Relaxed structures from a DFT study of an N vacancy near the interface of pseudomorphic Al0.25Ga0.75N on GaN(0001)

They can include metastable forms and reference structures, such as a clean host or a free molecule. Learned potentials proposed many of the starting structures, and made any amorphous part.

A periodic cell (Al20Ga140N159, charge +2, net moment 1 μB), relaxed in HSE06:
319
Lattice="12.7344 0 0 0 11.0283 0 0 0 25.7721" pbc="T T T"
N -0.001 1.84 0.721
N 3.185 1.837 0.667
N 6.366 1.84 0.711
N 9.548 1.837 0.667
N 1.589 4.594 0.721
N 4.778 4.595 0.711
N 7.954 4.595 0.711
N 11.143 4.594 0.721
N -0.001 7.354 0.667
N 3.185 7.355 0.711
N 6.366 7.352 0.667
N 9.548 7.355 0.711
N 1.593 10.106 0.711
N 4.773 10.108 0.711
N 7.959 10.108 0.711
N 11.139 10.106 0.711
Ga 1.601 0.917 1.315
Ga 4.772 0.92 1.322
Ga 7.959 0.92 1.322
Ga 11.131 0.917 1.315
Ga -0.001 3.676 1.334
Ga 3.189 3.668 1.315
Ga 6.366 3.675 1.335
Ga 9.543 3.668 1.315
Ga 1.588 6.442 1.315
Ga 4.781 6.436 1.323
Ga 7.951 6.436 1.323
Ga 11.144 6.442 1.315
Ga -0.001 9.187 1.322
Ga 3.185 9.19 1.335
Ga 6.366 9.184 1.323
Ga 9.547 9.19 1.335
N 1.599 0.914 3.288
N 4.774 0.919 3.289
N 7.958 0.919 3.289
N 11.133 0.914 3.288
N 3.191 3.671 3.287
N 6.366 3.675 3.298
N 9.541 3.671 3.287
N 12.733 3.676 3.327
N 1.591 6.443 3.288
N 4.777 6.434 3.29
N 7.955 6.434 3.29
N 11.141 6.443 3.288
N -0.001 9.189 3.291
N 3.185 9.191 3.298
N 6.366 9.188 3.289
N 9.547 9.191 3.298
Ga -0.001 1.807 3.87
Ga 3.189 1.834 3.914
Ga 6.366 1.836 3.914
Ga 9.543 1.834 3.914
Ga 1.618 4.61 3.87
Ga 4.781 4.598 3.913
Ga 7.951 4.598 3.913
Ga 11.114 4.61 3.87
Ga -0.001 7.357 3.914
Ga 3.191 7.356 3.913
Ga 6.366 7.354 3.919
Ga 9.542 7.356 3.913
Ga 1.593 10.103 3.913
Ga 4.779 10.11 3.914
Ga 7.954 10.11 3.914
Ga 11.139 10.103 3.913
N -0.001 1.821 5.881
N 3.183 1.838 5.883
N 6.366 1.837 5.88
N 9.55 1.838 5.883
N 1.605 4.603 5.881
N 4.773 4.596 5.882
N 7.959 4.596 5.882
N 11.127 4.603 5.881
N -0.001 7.352 5.884
N 3.183 7.351 5.882
N 6.366 7.352 5.883
N 9.55 7.351 5.882
N 1.59 10.11 5.882
N 4.775 10.11 5.88
N 7.957 10.11 5.88
N 11.142 10.109 5.882
Ga -0.001 3.676 6.191
Ga 1.606 0.911 6.501
Ga 4.78 0.915 6.51
Ga 7.952 0.915 6.51
Ga 11.126 0.911 6.501
Ga 3.198 3.668 6.501
Ga 6.366 3.672 6.504
Ga 9.534 3.667 6.501
Ga 1.592 6.45 6.501
Ga 4.778 6.434 6.509
Ga 7.954 6.434 6.509
Ga 11.14 6.45 6.501
Ga -0.001 9.194 6.509
Ga 3.188 9.192 6.504
Ga 6.366 9.19 6.511
Ga 9.543 9.192 6.504
N 1.594 0.926 8.466
N 4.771 0.921 8.471
N 7.961 0.92 8.471
N 11.138 0.925 8.466
N 3.178 3.668 8.466
N 6.366 3.668 8.469
N 9.554 3.668 8.466
N 1.583 6.434 8.467
N 4.773 6.431 8.472
N 7.959 6.43 8.471
N 11.149 6.434 8.467
N -0.001 9.19 8.473
N 3.185 9.194 8.469
N 6.366 9.191 8.47
N 9.547 9.193 8.469
Ga 3.195 1.83 9.126
Ga 6.366 1.83 9.116
Ga 9.537 1.83 9.125
Ga 4.8 4.602 9.118
Ga 7.932 4.601 9.118
Ga -0.001 7.361 9.126
Ga 3.207 7.371 9.118
Ga 6.366 7.358 9.112
Ga 9.525 7.371 9.118
Ga 1.6 10.084 9.119
Ga 4.783 10.112 9.115
Ga 7.949 10.112 9.115
Ga 11.132 10.084 9.119
Ga -0.001 1.647 9.185
Ga 1.758 4.691 9.185
Ga 10.975 4.691 9.184
N -0.001 1.836 11.073
N 3.183 1.838 11.066
N 6.366 1.835 11.067
N 9.549 1.838 11.066
N 1.593 4.597 11.073
N 4.77 4.595 11.065
N 7.963 4.595 11.065
N 11.139 4.597 11.073
N 3.18 7.348 11.065
N 9.552 7.348 11.065
N -0.001 7.355 11.066
N 6.366 7.35 11.06
N 1.588 10.114 11.066
N 4.777 10.11 11.066
N 7.956 10.11 11.066
N 11.144 10.114 11.066
Ga 1.613 0.912 11.736
Ga 4.78 0.915 11.721
Ga 7.952 0.915 11.721
Ga 11.118 0.912 11.736
Ga -0.001 3.677 11.711
Ga 3.202 3.661 11.736
Ga 6.366 3.672 11.709
Ga 9.53 3.661 11.736
Ga 4.779 6.435 11.72
Ga 7.953 6.435 11.72
Ga 1.588 6.457 11.736
Ga 11.144 6.457 11.736
Ga -0.001 9.195 11.725
Ga 3.188 9.192 11.71
Ga 6.366 9.186 11.717
Ga 9.544 9.192 11.71
N 6.366 3.676 13.646
N 12.733 3.676 13.637
N 3.181 9.19 13.646
N 9.55 9.19 13.646
N 1.62 0.937 13.674
N 4.744 0.936 13.67
N 7.988 0.937 13.67
N 11.112 0.937 13.674
N 3.181 3.641 13.674
N 9.55 3.641 13.674
N 1.56 6.45 13.674
N 7.928 6.45 13.669
N 11.172 6.45 13.674
N 4.803 6.45 13.669
N 6.366 9.155 13.668
N 12.733 9.156 13.671
Ga -0.001 1.84 14.305
Al 3.186 1.836 14.29
Ga 6.366 1.84 14.3
Al 9.546 1.836 14.29
Ga 1.589 4.594 14.304
Ga 4.779 4.596 14.303
Ga 7.953 4.596 14.303
Ga 11.143 4.594 14.304
Al -0.001 7.354 14.291
Ga 3.186 7.356 14.303
Al 6.366 7.353 14.283
Ga 9.546 7.356 14.303
Ga 1.593 10.105 14.304
Ga 4.774 10.107 14.299
Ga 7.958 10.108 14.299
Ga 11.139 10.105 14.304
N 3.182 1.838 16.174
N 9.55 1.838 16.174
N -0.001 1.874 16.247
N 6.366 1.873 16.247
N 1.559 4.577 16.247
N 4.804 4.577 16.247
N 7.928 4.577 16.247
N 11.173 4.577 16.247
N -0.001 7.352 16.174
N 3.182 7.387 16.247
N 6.366 7.352 16.17
N 9.55 7.387 16.247
N 1.621 10.092 16.248
N 4.744 10.091 16.246
N 7.988 10.091 16.246
N 11.111 10.092 16.248
Ga 1.599 0.923 16.861
Ga 4.768 0.922 16.859
Ga 7.965 0.923 16.859
Ga 11.133 0.923 16.861
Ga 3.183 3.667 16.861
Al 6.366 3.675 16.854
Ga 9.549 3.667 16.86
Al 12.733 3.676 16.857
Ga 1.583 6.438 16.861
Ga 4.783 6.438 16.859
Ga 7.949 6.438 16.859
Ga 11.149 6.438 16.861
Ga -0.001 9.182 16.862
Al 3.183 9.19 16.855
Ga 6.366 9.181 16.858
Al 9.549 9.19 16.855
N 6.366 3.676 18.741
N 12.733 3.676 18.743
N 3.182 9.19 18.741
N 9.55 9.19 18.741
N 1.623 0.938 18.811
N 4.742 0.938 18.809
N 7.99 0.938 18.809
N 11.11 0.938 18.811
N 3.182 3.639 18.81
N 9.55 3.639 18.81
N 1.558 6.451 18.81
N 4.806 6.452 18.809
N 7.926 6.452 18.809
N 11.174 6.451 18.81
N 6.366 9.153 18.808
N 12.733 9.153 18.811
Ga -0.001 1.846 19.419
Al 3.183 1.838 19.416
Ga 6.366 1.846 19.416
Al 9.55 1.838 19.416
Ga 1.584 4.591 19.419
Ga 4.781 4.591 19.416
Ga 7.951 4.591 19.416
Ga 11.148 4.591 19.418
Al -0.001 7.352 19.416
Ga 3.183 7.36 19.417
Al 6.366 7.352 19.414
Ga 9.549 7.36 19.417
Ga 1.598 10.105 19.417
Ga 4.768 10.105 19.416
Ga 7.964 10.105 19.416
Ga 11.134 10.105 19.417
N 3.182 1.838 21.304
N 9.55 1.838 21.304
N -0.001 7.352 21.304
N 6.366 7.352 21.302
N -0.001 1.875 21.375
N 6.366 1.875 21.371
N 1.558 4.576 21.374
N 4.806 4.576 21.372
N 7.926 4.576 21.372
N 11.174 4.576 21.374
N 3.182 7.389 21.372
N 9.55 7.389 21.372
N 1.623 10.091 21.373
N 4.742 10.09 21.371
N 7.99 10.091 21.371
N 11.109 10.091 21.373
Ga 1.598 0.923 21.973
Ga 4.767 0.923 21.971
Ga 7.965 0.923 21.971
Ga 11.134 0.923 21.973
Ga 3.183 3.667 21.973
Al 6.366 3.676 21.973
Ga 9.549 3.667 21.973
Al 12.733 3.676 21.976
Ga 1.584 6.437 21.973
Ga 4.782 6.438 21.971
Ga 7.95 6.437 21.971
Ga 11.149 6.437 21.973
Ga -0.001 9.182 21.972
Al 3.183 9.19 21.973
Ga 6.366 9.181 21.971
Al 9.549 9.19 21.973
N 1.624 0.939 23.934
N 4.74 0.938 23.93
N 7.992 0.938 23.93
N 11.108 0.939 23.934
N 3.182 3.637 23.934
N 9.55 3.637 23.934
N 6.366 3.676 23.868
N 12.733 3.676 23.874
N 1.557 6.452 23.934
N 4.809 6.453 23.93
N 7.923 6.453 23.93
N 11.175 6.452 23.934
N -0.001 9.15 23.931
N 3.183 9.19 23.868
N 6.366 9.151 23.93
N 9.549 9.19 23.868
Ga -0.001 1.842 24.526
Al 3.184 1.837 24.533
Ga 6.366 1.843 24.523
Al 9.548 1.837 24.533
Ga 1.587 4.593 24.526
Ga 4.78 4.594 24.523
Ga 7.952 4.593 24.523
Ga 11.145 4.593 24.526
Al -0.001 7.353 24.533
Ga 3.185 7.357 24.523
Al 6.366 7.353 24.534
Ga 9.548 7.357 24.523
Ga 1.595 10.105 24.523
Ga 4.771 10.107 24.523
Ga 7.961 10.107 24.523
Ga 11.137 10.105 24.523

A periodic cell (Al20Ga140N159, charge +1), relaxed in HSE06:
319
Lattice="12.7344 0 0 0 11.0283 0 0 0 25.7721" pbc="T T T"
N 3.182 1.839 0.67
N 6.365 1.841 0.712
N 9.549 1.839 0.67
N 12.733 1.841 0.716
N 1.588 4.595 0.716
N 4.776 4.595 0.713
N 7.955 4.595 0.713
N 11.143 4.595 0.716
N 3.182 7.355 0.714
N 6.365 7.352 0.668
N 9.549 7.355 0.713
N 12.733 7.353 0.67
N 1.592 10.109 0.714
N 4.772 10.108 0.712
N 7.959 10.108 0.712
N 11.139 10.109 0.714
Ga 1.596 0.921 1.329
Ga 4.77 0.921 1.329
Ga 7.961 0.921 1.329
Ga 11.135 0.921 1.329
Ga 3.184 3.671 1.329
Ga 6.365 3.676 1.343
Ga 9.547 3.671 1.329
Ga 12.732 3.677 1.341
Ga 1.586 6.438 1.329
Ga 4.779 6.437 1.33
Ga 7.952 6.437 1.33
Ga 11.145 6.438 1.329
Ga 3.183 9.191 1.343
Ga 6.365 9.185 1.33
Ga 9.548 9.191 1.343
Ga 12.732 9.186 1.33
N 1.592 0.921 3.296
N 4.772 0.92 3.292
N 7.959 0.92 3.292
N 11.139 0.921 3.296
N 3.182 3.675 3.296
N 6.365 3.676 3.301
N 9.548 3.674 3.296
N 12.732 3.677 3.309
N 1.588 6.435 3.296
N 4.775 6.435 3.293
N 7.955 6.435 3.293
N 11.142 6.435 3.296
N 3.182 9.191 3.301
N 6.365 9.188 3.292
N 9.549 9.191 3.301
N 12.732 9.189 3.293
Ga 3.185 1.837 3.925
Ga 6.365 1.837 3.923
Ga 9.546 1.837 3.925
Ga 12.733 1.833 3.91
Ga 1.596 4.599 3.91
Ga 4.775 4.597 3.923
Ga 7.955 4.597 3.923
Ga 11.135 4.598 3.91
Ga 3.185 7.353 3.923
Ga 6.365 7.354 3.927
Ga 9.546 7.353 3.923
Ga 12.733 7.355 3.925
Ga 1.59 10.108 3.923
Ga 4.776 10.11 3.923
Ga 7.955 10.11 3.923
Ga 11.14 10.108 3.923
N 3.183 1.838 5.886
N 6.366 1.838 5.884
N 9.548 1.838 5.886
N 12.733 1.84 5.898
N 1.589 4.595 5.899
N 4.772 4.596 5.886
N 7.96 4.595 5.886
N 11.142 4.595 5.898
N 3.18 7.351 5.886
N 6.366 7.351 5.886
N 9.551 7.351 5.886
N 12.733 7.355 5.886
N 1.589 10.113 5.886
N 4.774 10.108 5.884
N 7.957 10.108 5.884
N 11.142 10.113 5.886
Ga 12.732 3.677 6.434
Ga 1.6 0.917 6.514
Ga 4.778 0.916 6.516
Ga 7.954 0.916 6.516
Ga 11.132 0.917 6.514
Ga 3.19 3.671 6.514
Ga 6.365 3.675 6.516
Ga 9.541 3.671 6.514
Ga 1.589 6.444 6.515
Ga 4.774 6.434 6.517
Ga 7.956 6.434 6.517
Ga 11.142 6.444 6.514
Ga 3.183 9.192 6.516
Ga 6.365 9.19 6.517
Ga 9.548 9.191 6.516
Ga 12.733 9.195 6.516
N 1.583 0.94 8.473
N 4.772 0.919 8.474
N 7.96 0.918 8.474
N 11.149 0.939 8.473
N 3.163 3.673 8.473
N 6.366 3.675 8.477
N 9.568 3.674 8.473
N 1.577 6.419 8.473
N 4.77 6.433 8.475
N 7.961 6.432 8.474
N 11.154 6.418 8.473
N 3.174 9.192 8.477
N 6.366 9.19 8.474
N 9.556 9.19 8.477
N 12.733 9.193 8.474
Ga 3.188 1.835 9.117
Ga 6.366 1.834 9.115
Ga 9.543 1.835 9.117
Ga 12.733 1.828 9.123
Ga 1.604 4.603 9.124
Ga 4.775 4.601 9.116
Ga 7.956 4.6 9.116
Ga 11.128 4.602 9.123
Ga 3.185 7.352 9.116
Ga 6.366 7.354 9.112
Ga 9.546 7.351 9.116
Ga 12.733 7.359 9.117
Ga 1.586 10.11 9.117
Ga 4.776 10.108 9.114
Ga 7.956 10.108 9.114
Ga 11.145 10.11 9.117
N 3.183 1.838 11.063
N 6.366 1.835 11.068
N 9.548 1.838 11.063
N 12.733 1.848 11.059
N 1.583 4.592 11.059
N 4.769 4.596 11.067
N 7.963 4.596 11.066
N 11.148 4.592 11.059
N 3.179 7.348 11.067
N 9.552 7.348 11.067
N 6.366 7.351 11.062
N 12.733 7.356 11.063
N 1.586 10.116 11.067
N 4.776 10.11 11.068
N 7.956 10.11 11.068
N 11.145 10.115 11.067
Ga 1.599 0.921 11.714
Ga 4.775 0.918 11.713
Ga 7.956 0.917 11.713
Ga 11.132 0.921 11.714
Ga 3.187 3.67 11.713
Ga 6.365 3.675 11.7
Ga 9.544 3.67 11.713
Ga 12.733 3.677 11.716
Ga 1.586 6.442 11.714
Ga 4.776 6.435 11.713
Ga 7.955 6.435 11.713
Ga 11.145 6.441 11.714
Ga 3.183 9.192 11.701
Ga 6.365 9.187 11.712
Ga 9.548 9.191 11.701
Ga 12.733 9.193 11.716
N 6.365 3.677 13.643
N 12.733 3.677 13.648
N 3.181 9.191 13.643
N 9.55 9.191 13.643
N 1.618 0.939 13.666
N 4.743 0.937 13.668
N 7.988 0.937 13.668
N 11.113 0.939 13.666
N 3.18 3.643 13.665
N 9.551 3.643 13.665
N 1.56 6.449 13.665
N 11.172 6.449 13.665
N 4.803 6.451 13.667
N 7.928 6.451 13.667
N 6.365 9.156 13.668
N 12.733 9.156 13.668
Al 3.182 1.839 14.276
Ga 6.366 1.84 14.291
Al 9.549 1.839 14.276
Ga 12.733 1.839 14.296
Ga 1.59 4.595 14.296
Ga 4.776 4.596 14.291
Ga 7.955 4.595 14.291
Ga 11.141 4.596 14.296
Ga 3.183 7.355 14.291
Al 6.366 7.353 14.276
Ga 9.549 7.355 14.291
Al 12.733 7.352 14.277
Ga 1.592 10.109 14.292
Ga 4.772 10.108 14.291
Ga 7.959 10.108 14.291
Ga 11.139 10.108 14.292
N 3.182 1.839 16.167
N 9.55 1.839 16.167
N 6.366 1.873 16.243
N 12.733 1.874 16.245
N 1.56 4.578 16.244
N 4.804 4.578 16.242
N 7.928 4.578 16.242
N 11.171 4.578 16.244
N 3.181 7.388 16.242
N 6.366 7.352 16.168
N 9.55 7.388 16.242
N 12.733 7.352 16.167
N 1.62 10.093 16.243
N 4.743 10.092 16.243
N 7.988 10.092 16.243
N 11.111 10.093 16.243
Al 6.365 3.676 16.846
Al 12.733 3.677 16.849
Al 3.182 9.191 16.846
Al 9.549 9.191 16.846
Ga 1.598 0.924 16.853
Ga 4.766 0.923 16.851
Ga 7.965 0.924 16.851
Ga 11.133 0.924 16.853
Ga 3.183 3.668 16.852
Ga 9.549 3.668 16.852
Ga 1.583 6.439 16.852
Ga 4.781 6.438 16.851
Ga 7.95 6.438 16.851
Ga 11.148 6.439 16.852
Ga 6.365 9.182 16.85
Ga 12.733 9.182 16.851
N 6.365 3.677 18.736
N 12.732 3.677 18.738
N 3.181 9.191 18.737
N 9.549 9.191 18.737
N 1.623 0.938 18.806
N 4.741 0.938 18.805
N 7.99 0.939 18.805
N 11.108 0.938 18.806
N 3.182 3.639 18.806
N 9.549 3.639 18.806
N 1.558 6.452 18.806
N 4.806 6.452 18.805
N 7.925 6.452 18.805
N 11.174 6.452 18.806
N 6.365 9.153 18.805
N 12.733 9.153 18.805
Al 3.182 1.839 19.411
Ga 6.366 1.846 19.411
Al 9.549 1.839 19.411
Ga 12.733 1.846 19.413
Ga 1.583 4.592 19.413
Ga 4.781 4.592 19.412
Ga 7.95 4.592 19.412
Ga 11.148 4.592 19.413
Ga 3.182 7.361 19.412
Al 6.366 7.353 19.41
Ga 9.549 7.361 19.412
Al 12.733 7.353 19.411
Ga 1.597 10.106 19.412
Ga 4.767 10.106 19.411
Ga 7.964 10.106 19.411
Ga 11.134 10.106 19.412
N 3.182 1.839 21.3
N 9.549 1.839 21.3
N 6.366 7.353 21.299
N 12.733 7.353 21.301
N 6.366 1.876 21.369
N 12.733 1.876 21.37
N 1.558 4.577 21.37
N 4.806 4.577 21.369
N 7.925 4.577 21.369
N 11.173 4.577 21.37
N 3.182 7.39 21.369
N 9.549 7.39 21.369
N 1.622 10.091 21.369
N 4.741 10.091 21.369
N 7.99 10.091 21.369
N 11.109 10.091 21.37
Ga 1.598 0.924 21.972
Ga 4.766 0.924 21.971
Ga 7.965 0.924 21.971
Ga 11.133 0.924 21.972
Ga 3.182 3.668 21.972
Al 6.365 3.676 21.972
Ga 9.549 3.668 21.972
Al 12.732 3.677 21.974
Ga 1.583 6.438 21.972
Ga 4.781 6.438 21.971
Ga 7.95 6.438 21.971
Ga 11.148 6.438 21.972
Al 3.182 9.191 21.972
Ga 6.365 9.182 21.971
Al 9.549 9.191 21.972
Ga 12.732 9.182 21.972
N 1.624 0.94 23.931
N 4.739 0.939 23.93
N 7.992 0.939 23.93
N 11.107 0.939 23.931
N 3.182 3.637 23.931
N 9.549 3.637 23.931
N 6.365 3.677 23.867
N 12.732 3.677 23.87
N 1.556 6.453 23.931
N 4.808 6.454 23.93
N 7.923 6.453 23.93
N 11.175 6.453 23.931
N 3.182 9.191 23.868
N 6.365 9.151 23.929
N 9.549 9.191 23.868
N 12.732 9.151 23.931
Al 3.182 1.838 24.538
Ga 6.365 1.843 24.527
Al 9.549 1.838 24.538
Ga 12.733 1.843 24.528
Ga 1.586 4.593 24.528
Ga 4.778 4.593 24.528
Ga 7.953 4.593 24.528
Ga 11.145 4.593 24.528
Ga 3.182 7.358 24.528
Al 6.365 7.353 24.537
Ga 9.549 7.358 24.528
Al 12.733 7.353 24.538
Ga 1.595 10.107 24.528
Ga 4.77 10.107 24.527
Ga 7.961 10.107 24.527
Ga 11.136 10.107 24.528

A periodic cell (Al20Ga140N159, net moment 1 μB), relaxed in HSE06:
319
Lattice="12.7344 0 0 0 11.0283 0 0 0 25.7721" pbc="T T T"
N 0.006 1.846 0.712
N 3.189 1.84 0.665
N 6.374 1.845 0.712
N 9.558 1.844 0.673
N 1.599 4.601 0.71
N 4.789 4.601 0.707
N 7.968 4.599 0.715
N 11.152 4.6 0.712
N 0.003 7.36 0.666
N 3.193 7.364 0.708
N 6.376 7.358 0.668
N 9.559 7.359 0.715
N 1.598 10.116 0.713
N 4.78 10.114 0.712
N 7.968 10.113 0.714
N 11.146 10.116 0.717
Ga 1.6 0.929 1.339
Ga 4.777 0.927 1.335
Ga 7.97 0.926 1.337
Ga 11.146 0.929 1.342
Ga 0.008 3.682 1.344
Ga 3.197 3.674 1.324
Ga 6.377 3.681 1.347
Ga 9.561 3.677 1.341
Ga 1.594 6.449 1.325
Ga 4.788 6.443 1.332
Ga 7.963 6.441 1.338
Ga 11.155 6.439 1.339
Ga 0.006 9.192 1.339
Ga 3.189 9.199 1.349
Ga 6.374 9.19 1.336
Ga 9.558 9.194 1.353
N 1.595 0.933 3.3
N 4.781 0.927 3.293
N 7.969 0.924 3.295
N 11.154 0.932 3.303
N 0.018 3.688 3.296
N 3.206 3.676 3.277
N 6.383 3.682 3.3
N 9.569 3.681 3.302
N 4.787 6.443 3.289
N 7.969 6.44 3.296
N 11.155 6.434 3.3
N 1.6 6.456 3.278
N 0.007 9.197 3.297
N 3.188 9.205 3.302
N 6.374 9.194 3.294
N 9.56 9.193 3.307
Ga 3.19 1.844 3.931
Ga 6.375 1.843 3.931
Ga 9.557 1.843 3.937
Ga 0.009 1.86 3.945
Ga 1.62 4.614 3.89
Ga 4.79 4.603 3.923
Ga 7.974 4.601 3.932
Ga 11.165 4.596 3.944
Ga 0.007 7.36 3.933
Ga 3.195 7.365 3.924
Ga 6.378 7.358 3.933
Ga 9.564 7.353 3.939
Ga 1.595 10.123 3.937
Ga 4.784 10.118 3.931
Ga 7.966 10.113 3.933
Ga 11.151 10.118 3.935
N 1.66 4.638 5.826
N 3.184 1.843 5.887
N 6.372 1.841 5.888
N 9.552 1.839 5.89
N 0.003 1.884 5.919
N 4.8 4.605 5.879
N 7.979 4.597 5.887
N 11.183 4.581 5.916
N 9.571 7.345 5.898
N 0.004 7.359 5.889
N 3.2 7.377 5.88
N 6.38 7.356 5.888
N 1.589 10.132 5.898
N 4.782 10.119 5.887
N 7.967 10.107 5.89
N 11.149 10.12 5.89
Ga 1.582 0.945 6.543
Ga 4.776 0.926 6.523
Ga 7.96 0.917 6.526
Ga 11.145 0.932 6.529
Ga 3.21 3.686 6.502
Ga 6.383 3.68 6.522
Ga 9.568 3.673 6.527
Ga 4.784 6.443 6.517
Ga 7.97 6.433 6.525
Ga 11.161 6.418 6.544
Ga 1.611 6.458 6.503
Ga 0.001 9.197 6.527
Ga 3.185 9.21 6.525
Ga 6.371 9.194 6.524
Ga 9.56 9.187 6.528
Ga 0.1 3.739 6.559
N 4.751 0.922 8.479
N 7.938 0.902 8.481
N 11.106 0.895 8.478
N 1.518 0.98 8.501
N 3.189 3.675 8.457
N 6.358 3.673 8.48
N 9.524 3.654 8.477
N 11.165 6.343 8.502
N 4.77 6.441 8.473
N 7.957 6.424 8.481
N 1.596 6.451 8.458
N 3.162 9.215 8.483
N 6.356 9.188 8.479
N 9.549 9.156 8.486
N 12.722 9.18 8.482
Ga 1.55 4.579 8.99
Ga 3.155 1.844 9.111
Ga 6.349 1.832 9.114
Ga 9.525 1.821 9.118
Ga 4.767 4.603 9.111
Ga 7.949 4.59 9.119
Ga 9.563 7.307 9.121
Ga 12.729 7.334 9.112
Ga 3.18 7.364 9.111
Ga 6.366 7.35 9.113
Ga 1.559 10.137 9.118
Ga 4.766 10.114 9.116
Ga 7.954 10.091 9.117
Ga 11.132 10.092 9.121
Ga 12.62 1.913 9.162
Ga 11.162 4.459 9.159
N 1.554 4.576 10.993
N 3.169 1.832 11.063
N 6.353 1.83 11.072
N 9.534 1.828 11.074
N 12.717 1.818 11.115
N 4.755 4.593 11.066
N 7.946 4.588 11.076
N 11.119 4.59 11.112
N 3.172 7.343 11.066
N 6.358 7.346 11.067
N 9.542 7.339 11.075
N 12.722 7.347 11.065
N 1.577 10.107 11.073
N 4.766 10.105 11.073
N 7.946 10.102 11.074
N 11.132 10.102 11.078
Ga 1.584 0.912 11.717
Ga 4.759 0.917 11.709
Ga 7.944 0.911 11.713
Ga 11.118 0.907 11.727
Ga 3.154 3.673 11.681
Ga 6.349 3.67 11.698
Ga 9.528 3.661 11.725
Ga 12.718 3.667 11.707
Ga 1.574 6.414 11.681
Ga 4.766 6.43 11.707
Ga 7.947 6.426 11.713
Ga 11.134 6.431 11.717
Ga 3.17 9.184 11.695
Ga 6.356 9.182 11.711
Ga 9.539 9.18 11.701
Ga 12.724 9.182 11.712
N 6.354 3.671 13.646
N 3.173 9.185 13.644
N 9.54 9.184 13.649
N 1.614 0.93 13.677
N 4.734 0.933 13.67
N 7.976 0.93 13.674
N 11.098 0.928 13.684
N 3.166 3.64 13.651
N 9.536 3.634 13.683
N 12.727 3.673 13.653
N 1.552 6.439 13.651
N 4.796 6.447 13.667
N 7.919 6.445 13.674
N 11.163 6.448 13.678
N 12.726 9.15 13.672
N 6.356 9.151 13.671
Al 3.173 1.838 14.269
Ga 6.355 1.835 14.288
Al 9.537 1.831 14.283
Ga 12.725 1.834 14.288
Ga 1.581 4.59 14.288
Ga 4.761 4.589 14.28
Ga 7.943 4.59 14.292
Ga 11.134 4.59 14.289
Ga 3.171 7.347 14.279
Al 6.357 7.348 14.274
Ga 9.541 7.349 14.291
Al 12.729 7.345 14.27
Ga 1.585 10.103 14.289
Ga 4.763 10.104 14.286
Ga 7.95 10.103 14.29
Ga 11.131 10.1 14.293
N 3.177 1.839 16.166
N 9.542 1.834 16.176
N 6.36 1.87 16.245
N 12.727 1.87 16.245
N 1.555 4.575 16.244
N 4.797 4.574 16.239
N 7.92 4.575 16.247
N 11.165 4.574 16.246
N 6.36 7.35 16.169
N 12.731 7.348 16.167
N 3.175 7.384 16.238
N 9.544 7.384 16.247
N 1.616 10.089 16.245
N 4.738 10.089 16.243
N 7.982 10.088 16.246
N 11.106 10.087 16.248
Ga 1.593 0.922 16.846
Ga 4.76 0.921 16.846
Ga 11.129 0.92 16.849
Ga 3.177 3.666 16.848
Al 6.358 3.674 16.843
Ga 9.543 3.666 16.849
Al 12.728 3.674 16.843
Ga 1.579 6.435 16.848
Ga 4.775 6.434 16.844
Ga 7.944 6.435 16.849
Ga 11.145 6.435 16.847
Al 3.177 9.187 16.842
Ga 6.36 9.179 16.848
Al 9.544 9.187 16.847
Ga 12.729 9.178 16.848
Ga 7.958 0.92 16.851
N 6.362 3.676 18.736
N 12.731 3.676 18.736
N 3.18 9.189 18.735
N 9.547 9.19 18.739
N 1.621 0.938 18.804
N 4.739 0.937 18.804
N 7.987 0.937 18.808
N 11.107 0.937 18.807
N 3.18 3.638 18.805
N 9.547 3.638 18.807
N 1.556 6.451 18.805
N 4.804 6.451 18.803
N 7.923 6.451 18.806
N 11.172 6.452 18.805
N 6.363 9.152 18.805
N 12.731 9.152 18.806
Al 3.18 1.838 19.408
Ga 6.363 1.846 19.41
Al 9.548 1.838 19.409
Ga 12.731 1.845 19.409
Ga 1.582 4.591 19.41
Ga 4.779 4.591 19.409
Ga 7.949 4.591 19.41
Ga 11.146 4.591 19.41
Ga 3.181 7.36 19.409
Al 6.364 7.352 19.408
Ga 9.548 7.359 19.41
Al 12.732 7.352 19.409
Ga 1.596 10.105 19.408
Ga 4.765 10.105 19.409
Ga 7.962 10.105 19.411
Ga 11.133 10.105 19.41
N 3.184 1.84 21.298
N 9.551 1.84 21.299
N 0 7.354 21.299
N 6.368 7.354 21.298
N 0 1.877 21.368
N 6.367 1.877 21.368
N 1.56 4.578 21.368
N 4.808 4.578 21.368
N 7.927 4.578 21.368
N 11.175 4.578 21.368
N 3.184 7.392 21.367
N 9.551 7.391 21.369
N 1.624 10.092 21.367
N 4.743 10.092 21.367
N 7.991 10.092 21.37
N 11.11 10.092 21.369
Ga 1.599 0.925 21.97
Ga 4.768 0.925 21.971
Ga 7.967 0.925 21.973
Ga 11.135 0.925 21.972
Al 0 3.678 21.972
Ga 3.184 3.669 21.971
Al 6.368 3.678 21.972
Ga 9.551 3.669 21.972
Ga 1.585 6.44 21.971
Ga 4.784 6.44 21.97
Ga 7.952 6.439 21.972
Ga 11.15 6.439 21.971
Ga 0 9.184 21.972
Al 3.184 9.193 21.972
Ga 6.367 9.183 21.972
Al 9.551 9.192 21.974
N 1.629 0.943 23.927
N 4.745 0.942 23.928
N 7.998 0.942 23.93
N 11.111 0.943 23.93
N 3.188 3.64 23.928
N 9.555 3.64 23.93
N 0.004 3.68 23.866
N 6.373 3.68 23.866
N 1.561 6.458 23.928
N 4.814 6.458 23.927
N 7.929 6.456 23.929
N 11.18 6.457 23.928
N 0.003 9.156 23.929
N 3.186 9.196 23.865
N 6.371 9.155 23.929
N 9.555 9.194 23.868
Ga 0.004 1.847 24.53
Al 3.187 1.84 24.538
Ga 6.371 1.847 24.531
Al 9.555 1.842 24.543
Ga 1.592 4.597 24.529
Ga 4.786 4.597 24.527
Ga 7.96 4.596 24.532
Ga 11.151 4.597 24.53
Al 0.002 7.357 24.539
Ga 3.189 7.363 24.527
Al 6.372 7.356 24.54
Ga 9.555 7.361 24.533
Ga 1.599 10.112 24.531
Ga 4.775 10.111 24.531
Ga 7.967 10.11 24.532
Ga 11.141 10.111 24.534
